Relaxed structures from a DFT study of Al(CH3CH(CH2)CH3)(iPr-amd) adsorbed on Al/Ni-terminated NiAl(110)

They can include metastable forms and reference structures, such as a clean host or a free molecule. Learned potentials proposed many of the starting structures, and made any amorphous part.

A slab (Al57C12H26N2Ni56), relaxed in rev-vdW-DF2 with the first 56 atoms held:
153
Lattice="14.112 0 0 -4.704 11.6418 0 0 0 25" pbc="T T F"
Ni 0 0 6
Ni 7.056 0 6
Al 4.704 0.832 6
Al 11.76 0.832 6
Ni 2.352 1.663 6
Ni 9.408 1.663 6
Al 0 2.495 6
Al 7.056 2.495 6
Ni 4.704 3.326 6
Ni 11.76 3.326 6
Al 2.352 4.158 6
Al 9.408 4.158 6
Ni 0 4.989 6
Ni 7.056 4.989 6
Al -2.352 5.821 6
Al 4.704 5.821 6
Ni 2.352 6.652 6
Ni 9.408 6.652 6
Al 0 7.484 6
Al 7.056 7.484 6
Ni -2.352 8.316 6
Ni 4.704 8.316 6
Al 2.352 9.147 6
Al 9.408 9.147 6
Ni 0 9.979 6
Ni 7.056 9.979 6
Al -2.352 10.81 6
Al 4.704 10.81 6
Ni 3.528 0 8.037
Ni 10.584 0 8.037
Al 1.176 0.832 8.037
Al 8.232 0.832 8.037
Ni 5.88 1.663 8.037
Ni 12.936 1.663 8.037
Al 3.528 2.495 8.037
Al 10.584 2.495 8.037
Ni 1.176 3.326 8.037
Ni 8.232 3.326 8.037
Al -1.176 4.158 8.037
Al 5.88 4.158 8.037
Ni 3.528 4.989 8.037
Ni 10.584 4.989 8.037
Al 1.176 5.821 8.037
Al 8.232 5.821 8.037
Ni -1.176 6.652 8.037
Ni 5.88 6.652 8.037
Al 3.528 7.484 8.037
Al 10.584 7.484 8.037
Ni 1.176 8.316 8.037
Ni 8.232 8.316 8.037
Al -1.176 9.147 8.037
Al 5.88 9.147 8.037
Ni -3.528 9.979 8.037
Ni 3.528 9.979 8.037
Al 1.176 10.81 8.037
Al 8.232 10.81 8.037
Ni 2.354 1.659 10.04
Ni 9.413 1.67 10.038
Ni 11.761 3.327 10.046
Ni 0.001 4.986 10.046
Ni 2.349 6.648 10.037
Ni 9.412 6.652 10.035
Ni -2.349 8.314 10.042
Ni 4.705 8.318 10.03
Ni -0.004 9.98 10.044
Ni 7.061 9.979 10.038
Ni 9.405 11.64 10.042
Ni 7.04 0.013 10.056
Al 4.702 0.834 10.07
Al 11.764 0.834 10.069
Al 0.001 2.494 10.078
Al 7.058 2.498 10.07
Ni 4.735 3.33 10.077
Al 2.354 4.152 10.063
Al 9.407 4.16 10.076
Ni 7.038 4.971 10.077
Al -2.349 5.82 10.075
Al 4.704 5.82 10.069
Al 0 7.484 10.077
Al 7.059 7.481 10.067
Al 2.347 9.146 10.067
Al 9.411 9.146 10.073
Al -2.356 10.806 10.072
Al 4.703 10.81 10.068
Ni 10.593 0.004 11.986
Ni 5.905 1.663 12.048
Ni 12.93 1.659 12.001
Ni 1.186 3.329 12.005
Ni 8.216 3.321 12.003
Ni 3.529 4.993 11.979
Ni 10.594 4.989 12.002
Ni -1.175 6.649 12.002
Ni 5.877 6.642 11.986
Ni 1.178 8.319 12.003
Ni 8.232 8.316 11.993
Ni -3.53 9.976 12.001
Ni 3.524 9.969 11.984
Ni -1.186 11.635 11.994
Al 8.242 0.826 12.146
Al 3.535 2.498 12.143
Al 8.247 5.821 12.149
Al 1.167 0.834 12.179
Al 10.582 2.499 12.191
Al -1.171 4.154 12.2
Al 1.179 5.822 12.19
Al 3.528 7.484 12.179
Al 10.584 7.483 12.2
Al -1.178 9.14 12.192
Al 5.879 9.148 12.176
Al 1.176 10.807 12.18
Al 8.233 10.807 12.201
Al 5.858 4.177 12.501
H 8.624 0.08 14.438
Al 6.069 1.93 14.404
H 3.286 0.135 14.532
H 6.083 6.684 14.462
N 5.892 3.949 14.664
H 7.782 4.755 14.775
H 3.809 5.668 14.911
H 9.181 2.396 15.231
C 4.636 3.74 15.248
H 2.267 2.324 15.308
N 4.368 2.458 15.302
C 6.858 4.848 15.379
C 6.476 6.329 15.429
C 8.466 0.344 15.509
C 3.141 0.372 15.599
H 10.46 1.223 15.616
H 2.666 4.497 15.625
C 3.707 4.845 15.632
H 1.673 11.444 15.623
C 6.993 0.723 15.694
H 7.374 6.926 15.65
C 9.414 1.498 15.83
C 3.129 1.877 15.842
H -2.518 11.567 15.909
H 3.505 9.877 16.004
H 5.192 10.444 16.108
H 5.733 6.541 16.211
H -0.752 11.537 16.173
C 4.143 10.727 16.294
H 3.941 5.234 16.636
H 6.825 1.103 16.722
H 7.487 3.284 16.776
C 7.153 4.328 16.787
H 9.349 1.774 16.896
H 7.946 4.937 17.247
C 3.009 2.161 17.344
H 6.261 4.402 17.43
H 4.02 10.892 17.378
H 2.941 3.232 17.571
H 2.106 1.673 17.739
H 3.882 1.748 17.872

A slab (Al57C12H26N2Ni56), relaxed in rev-vdW-DF2 with the first 56 atoms held:
153
Lattice="14.112 0 0 -4.704 11.6418 0 0 0 25" pbc="T T F"
Ni 0 0 6
Ni 7.056 0 6
Al 4.704 0.832 6
Al 11.76 0.832 6
Ni 2.352 1.663 6
Ni 9.408 1.663 6
Al 0 2.495 6
Al 7.056 2.495 6
Ni 4.704 3.326 6
Ni 11.76 3.326 6
Al 2.352 4.158 6
Al 9.408 4.158 6
Ni 0 4.989 6
Ni 7.056 4.989 6
Al -2.352 5.821 6
Al 4.704 5.821 6
Ni 2.352 6.652 6
Ni 9.408 6.652 6
Al 0 7.484 6
Al 7.056 7.484 6
Ni -2.352 8.316 6
Ni 4.704 8.316 6
Al 2.352 9.147 6
Al 9.408 9.147 6
Ni 0 9.979 6
Ni 7.056 9.979 6
Al -2.352 10.81 6
Al 4.704 10.81 6
Ni 3.528 0 8.037
Ni 10.584 0 8.037
Al 1.176 0.832 8.037
Al 8.232 0.832 8.037
Ni 5.88 1.663 8.037
Ni 12.936 1.663 8.037
Al 3.528 2.495 8.037
Al 10.584 2.495 8.037
Ni 1.176 3.326 8.037
Ni 8.232 3.326 8.037
Al -1.176 4.158 8.037
Al 5.88 4.158 8.037
Ni 3.528 4.989 8.037
Ni 10.584 4.989 8.037
Al 1.176 5.821 8.037
Al 8.232 5.821 8.037
Ni -1.176 6.652 8.037
Ni 5.88 6.652 8.037
Al 3.528 7.484 8.037
Al 10.584 7.484 8.037
Ni 1.176 8.316 8.037
Ni 8.232 8.316 8.037
Al -1.176 9.147 8.037
Al 5.88 9.147 8.037
Ni -3.528 9.979 8.037
Ni 3.528 9.979 8.037
Al 1.176 10.81 8.037
Al 8.232 10.81 8.037
Ni -0.002 0.001 10.038
Ni 2.352 1.657 10.05
Ni 4.71 3.306 10.043
Ni 11.762 3.328 10.037
Ni 0.002 4.989 10.045
Ni 7.064 4.987 10.04
Ni 2.352 6.653 10.044
Ni 9.408 6.653 10.045
Ni -2.356 8.312 10.038
Ni 4.697 8.313 10.032
Ni -0.004 9.982 10.043
Ni 7.058 9.982 10.036
Ni 7.068 0.027 10.077
Al 4.704 0.825 10.078
Al 11.759 0.836 10.063
Ni 9.387 1.653 10.069
Al 0.001 2.496 10.076
Al 7.058 2.493 10.071
Al 2.352 4.158 10.07
Al 9.414 4.158 10.067
Al -2.351 5.82 10.076
Al 4.704 5.819 10.068
Al -0.001 7.484 10.075
Al 7.056 7.484 10.072
Al 9.407 9.146 10.074
Al 2.347 9.152 10.064
Al -2.356 10.808 10.076
Al 4.701 10.811 10.072
Ni 3.503 0 12.013
Ni 12.926 1.659 11.996
Ni 1.179 3.33 12.004
Ni 8.238 3.325 11.984
Ni 3.522 5.003 11.992
Ni 10.582 4.993 12.004
Ni -1.177 6.647 12.002
Ni 5.88 6.646 11.996
Ni 1.177 8.322 11.998
Ni 8.229 8.315 12.001
Ni -3.533 9.973 12.001
Ni 3.529 9.985 11.983
Ni 5.882 11.64 11.983
Ni 5.892 1.683 12.054
Al 10.591 2.502 12.149
Al 5.871 4.154 12.142
Al 1.179 10.815 12.146
Al 1.154 0.834 12.184
Al 3.529 2.515 12.168
Al -1.177 4.154 12.197
Al 1.175 5.826 12.198
Al 8.234 5.821 12.187
Al 3.529 7.493 12.195
Al 10.584 7.485 12.2
Al -1.181 9.136 12.178
Al 5.876 9.138 12.164
Al 8.233 10.808 12.188
Al 8.259 0.823 12.496
H 3.477 0.132 14.229
Al 6.157 1.624 14.411
H 5.779 11.228 14.521
N 8.061 0.873 14.639
H 3.32 10.455 14.636
H 5.837 5.025 14.671
H 10.532 1.927 15.018
H 0.43 10.188 15.195
C 3.642 0.147 15.34
C 8.413 2.073 15.271
C 3.736 11.227 15.314
N 7.378 2.871 15.361
H -1.232 9.617 15.442
C 5.236 10.959 15.441
H 8.212 4.8 15.468
H 1.841 1.342 15.641
C 4.633 1.274 15.646
H 4.093 2.244 15.604
H 5.391 9.881 15.607
C 9.809 2.412 15.688
H 9.967 3.499 15.657
C 6.075 4.908 15.739
C -0.518 10.412 15.713
H -3.144 11.223 15.684
C 2.266 0.379 15.968
C 7.412 4.212 15.963
H 5.259 4.343 16.218
H 6.098 5.918 16.174
H 5.688 11.493 16.289
H 1.97 11.227 16.608
H 5 1.192 16.688
H 10.015 2.061 16.712
C 3.057 11.105 16.678
H -0.335 10.343 16.799
H 2.338 0.398 17.069
H 3.262 10.112 17.108
H 8.149 0.218 17.383
C 7.697 4.117 17.467
H 8.671 3.665 17.688
H 7.683 5.123 17.909
H 6.916 3.516 17.956

A slab (Al57C12H26N2Ni56), relaxed in rev-vdW-DF2 with the first 56 atoms held:
153
Lattice="14.112 0 0 -4.704 11.6418 0 0 0 25" pbc="T T F"
Ni 0 0 6
Ni 7.056 0 6
Al 4.704 0.832 6
Al 11.76 0.832 6
Ni 2.352 1.663 6
Ni 9.408 1.663 6
Al 0 2.495 6
Al 7.056 2.495 6
Ni 4.704 3.326 6
Ni 11.76 3.326 6
Al 2.352 4.158 6
Al 9.408 4.158 6
Ni 0 4.989 6
Ni 7.056 4.989 6
Al -2.352 5.821 6
Al 4.704 5.821 6
Ni 2.352 6.652 6
Ni 9.408 6.652 6
Al 0 7.484 6
Al 7.056 7.484 6
Ni -2.352 8.316 6
Ni 4.704 8.316 6
Al 2.352 9.147 6
Al 9.408 9.147 6
Ni 0 9.979 6
Ni 7.056 9.979 6
Al -2.352 10.81 6
Al 4.704 10.81 6
Ni 3.528 0 8.037
Ni 10.584 0 8.037
Al 1.176 0.832 8.037
Al 8.232 0.832 8.037
Ni 5.88 1.663 8.037
Ni 12.936 1.663 8.037
Al 3.528 2.495 8.037
Al 10.584 2.495 8.037
Ni 1.176 3.326 8.037
Ni 8.232 3.326 8.037
Al -1.176 4.158 8.037
Al 5.88 4.158 8.037
Ni 3.528 4.989 8.037
Ni 10.584 4.989 8.037
Al 1.176 5.821 8.037
Al 8.232 5.821 8.037
Ni -1.176 6.652 8.037
Ni 5.88 6.652 8.037
Al 3.528 7.484 8.037
Al 10.584 7.484 8.037
Ni 1.176 8.316 8.037
Ni 8.232 8.316 8.037
Al -1.176 9.147 8.037
Al 5.88 9.147 8.037
Ni -3.528 9.979 8.037
Ni 3.528 9.979 8.037
Al 1.176 10.81 8.037
Al 8.232 10.81 8.037
Ni 2.355 1.665 10.046
Ni 9.41 1.672 10.035
Ni 11.759 3.326 10.046
Ni 0.002 4.989 10.041
Ni 2.355 6.65 10.041
Ni 9.415 6.657 10.028
Ni -2.349 8.316 10.045
Ni 4.705 8.315 10.034
Ni -0.01 9.979 10.039
Ni 7.055 9.979 10.042
Ni 9.402 11.639 10.038
Ni 7.041 0.016 10.059
Al 4.698 0.835 10.069
Al 11.757 0.832 10.075
Al -0.003 2.494 10.071
Al 7.053 2.498 10.075
Ni 4.731 3.328 10.07
Al 2.359 4.159 10.068
Al 9.409 4.162 10.07
Ni 7.035 4.971 10.07
Al -2.348 5.822 10.075
Al 4.703 5.818 10.071
Al 0.001 7.484 10.075
Al 7.055 7.481 10.07
Al 2.35 9.148 10.071
Al 9.409 9.148 10.072
Al -2.357 10.809 10.074
Al 4.701 10.812 10.07
Ni 10.581 -0.001 11.999
Ni 12.932 1.662 11.997
Ni 1.183 3.323 11.989
Ni 8.222 3.333 11.992
Ni 3.543 4.997 11.995
Ni 10.592 4.989 11.999
Ni 5.87 6.631 11.993
Ni -1.17 6.651 12.002
Ni 1.175 8.318 11.999
Ni 8.234 8.321 11.991
Ni -3.532 9.973 12.004
Ni 3.523 9.983 11.994
Ni -1.188 11.64 12.003
Ni 5.886 1.664 12.057
Al 8.247 5.829 12.123
Al 1.165 0.821 12.165
Al 8.243 0.843 12.154
Al 3.542 2.505 12.158
Al 10.58 2.497 12.2
Al -1.171 4.156 12.195
Al 1.185 5.821 12.193
Al 3.527 7.486 12.197
Al 10.584 7.481 12.199
Al -1.179 9.144 12.198
Al 5.876 9.143 12.184
Al 1.162 10.809 12.153
Al 8.228 10.81 12.201
Al 5.862 4.166 12.505
Al 5.957 1.911 14.417
H 2.913 10.798 14.388
H 1.648 2.364 14.572
H 7.976 4.568 14.556
H 6.278 6.603 14.553
N 6.048 3.919 14.788
H 3.052 0.259 15.094
H 0.57 10.458 15.185
C 7.181 4.745 15.307
H 7.891 6.792 15.257
N 4.37 2.599 15.416
C 6.933 6.259 15.368
H 8.135 1.368 15.511
C 4.881 3.809 15.521
H 1.891 3.853 15.489
C 2.676 10.995 15.459
C 7.156 0.862 15.632
C 1.86 2.758 15.577
H 3.942 5.707 15.554
H 1.616 9.096 15.628
C 1.438 10.17 15.801
H 4.804 11.043 15.947
C 3.102 0.64 16.128
C 3.155 2.164 16.133
H 4.064 9.429 16.085
H 1.017 2.484 16.229
C 4.264 4.939 16.281
H 6.496 6.576 16.326
C 3.892 10.506 16.251
H 3.984 0.209 16.618
H 8.03 3.186 16.592
C 7.711 4.233 16.649
H 2.204 0.291 16.658
H 6.837 1.068 16.675
H 3.395 4.619 16.863
H 8.579 4.839 16.949
H 1.159 10.305 16.86
H 4.987 5.41 16.955
H 3.269 2.498 17.183
H 3.745 10.666 17.333
H 6.953 4.321 17.444

A slab (Al57C12H26N2Ni56), relaxed in rev-vdW-DF2 with the first 56 atoms held:
153
Lattice="14.112 0 0 -4.704 11.6418 0 0 0 25" pbc="T T F"
Ni 0 0 6
Ni 7.056 0 6
Al 4.704 0.832 6
Al 11.76 0.832 6
Ni 2.352 1.663 6
Ni 9.408 1.663 6
Al 0 2.495 6
Al 7.056 2.495 6
Ni 4.704 3.326 6
Ni 11.76 3.326 6
Al 2.352 4.158 6
Al 9.408 4.158 6
Ni 0 4.989 6
Ni 7.056 4.989 6
Al -2.352 5.821 6
Al 4.704 5.821 6
Ni 2.352 6.652 6
Ni 9.408 6.652 6
Al 0 7.484 6
Al 7.056 7.484 6
Ni -2.352 8.316 6
Ni 4.704 8.316 6
Al 2.352 9.147 6
Al 9.408 9.147 6
Ni 0 9.979 6
Ni 7.056 9.979 6
Al -2.352 10.81 6
Al 4.704 10.81 6
Ni 3.528 0 8.037
Ni 10.584 0 8.037
Al 1.176 0.832 8.037
Al 8.232 0.832 8.037
Ni 5.88 1.663 8.037
Ni 12.936 1.663 8.037
Al 3.528 2.495 8.037
Al 10.584 2.495 8.037
Ni 1.176 3.326 8.037
Ni 8.232 3.326 8.037
Al -1.176 4.158 8.037
Al 5.88 4.158 8.037
Ni 3.528 4.989 8.037
Ni 10.584 4.989 8.037
Al 1.176 5.821 8.037
Al 8.232 5.821 8.037
Ni -1.176 6.652 8.037
Ni 5.88 6.652 8.037
Al 3.528 7.484 8.037
Al 10.584 7.484 8.037
Ni 1.176 8.316 8.037
Ni 8.232 8.316 8.037
Al -1.176 9.147 8.037
Al 5.88 9.147 8.037
Ni -3.528 9.979 8.037
Ni 3.528 9.979 8.037
Al 1.176 10.81 8.037
Al 8.232 10.81 8.037
Ni 0.005 0.002 10.034
Ni 2.354 1.664 10.043
Ni 9.417 1.662 10.037
Ni 4.704 3.327 10.036
Ni 11.759 3.326 10.045
Ni -0.004 4.987 10.036
Ni 7.054 4.99 10.044
Ni 9.406 6.653 10.041
Ni -2.352 8.316 10.042
Ni -0.002 9.972 10.038
Al 4.707 0.832 10.072
Al 11.764 0.833 10.072
Al 0.001 2.495 10.075
Al 7.058 2.493 10.071
Al 2.352 4.158 10.073
Al 9.407 4.157 10.076
Al 4.704 5.823 10.071
Al 11.758 5.821 10.075
Ni 2.354 6.659 10.05
Al -0.003 7.482 10.074
Al 7.052 7.482 10.07
Ni 4.701 8.33 10.056
Al 2.353 9.144 10.075
Al 9.407 9.146 10.072
Ni 7.043 9.974 10.057
Al -2.351 10.81 10.071
Al 4.705 10.807 10.078
Ni 2.363 11.626 10.061
Ni 3.528 -0.001 11.995
Ni 10.595 0 11.998
Ni 5.887 1.658 11.998
Ni 12.94 1.667 12.002
Ni 1.178 3.324 11.999
Ni 8.232 3.323 12.001
Ni 3.527 4.997 11.997
Ni 10.582 4.99 12.001
Ni 5.885 6.648 11.994
Ni -1.182 6.652 12.001
Ni 1.17 8.306 12.004
Ni 8.218 8.314 11.996
Ni -3.524 9.981 11.993
Ni 3.523 9.986 12.075
Al 1.178 0.832 12.2
Al 8.247 0.838 12.16
Al 3.531 2.496 12.194
Al 10.586 2.495 12.201
Al -1.176 4.159 12.2
Al 5.88 4.157 12.199
Al 1.164 5.813 12.17
Al 8.23 5.818 12.199
Al 3.541 7.495 12.189
Al 10.58 7.486 12.192
Al -1.181 9.145 12.198
Al 1.167 10.798 12.158
Al 8.245 10.816 12.152
Al 5.87 9.134 12.258
H 6.372 0.889 14.348
Al 3.779 9.992 14.478
H 3.014 5.752 14.635
H 6.929 10.968 14.629
H 8.101 8.673 14.746
H 1.246 7.687 14.856
N 5.574 9.547 15.166
H 0.595 10.442 15.169
C 6.5 0.611 15.422
H 8.656 0.656 15.422
H 8.962 10.069 15.424
N 3.778 8.315 15.531
C 6.808 10.276 15.487
C 8.08 9.422 15.554
C 3.147 11.55 15.577
H 4.363 0.229 15.651
C 3.255 5.875 15.703
H 4.318 5.622 15.824
C 0.621 11.352 15.791
H 7.255 2.607 15.882
C 1.467 7.639 15.936
C 5.062 8.509 15.856
H 5.486 2.447 16.043
C 6.447 1.93 16.201
C 2.935 7.298 16.172
H 2.658 5.145 16.27
H 6.516 7.018 16.321
H 0.819 6.867 16.376
H 1.209 8.607 16.385
H 8.193 8.904 16.516
H 10.505 0.196 16.639
H 3.261 11.206 16.627
C 6.656 11.156 16.734
H 0.69 11.035 16.846
H 12.269 0.118 16.875
C 5.815 7.68 16.854
H 6.563 1.748 17.284
H 3.114 7.347 17.264
H 5.143 7.058 17.454
H 6.404 8.314 17.526
H 6.512 10.549 17.642
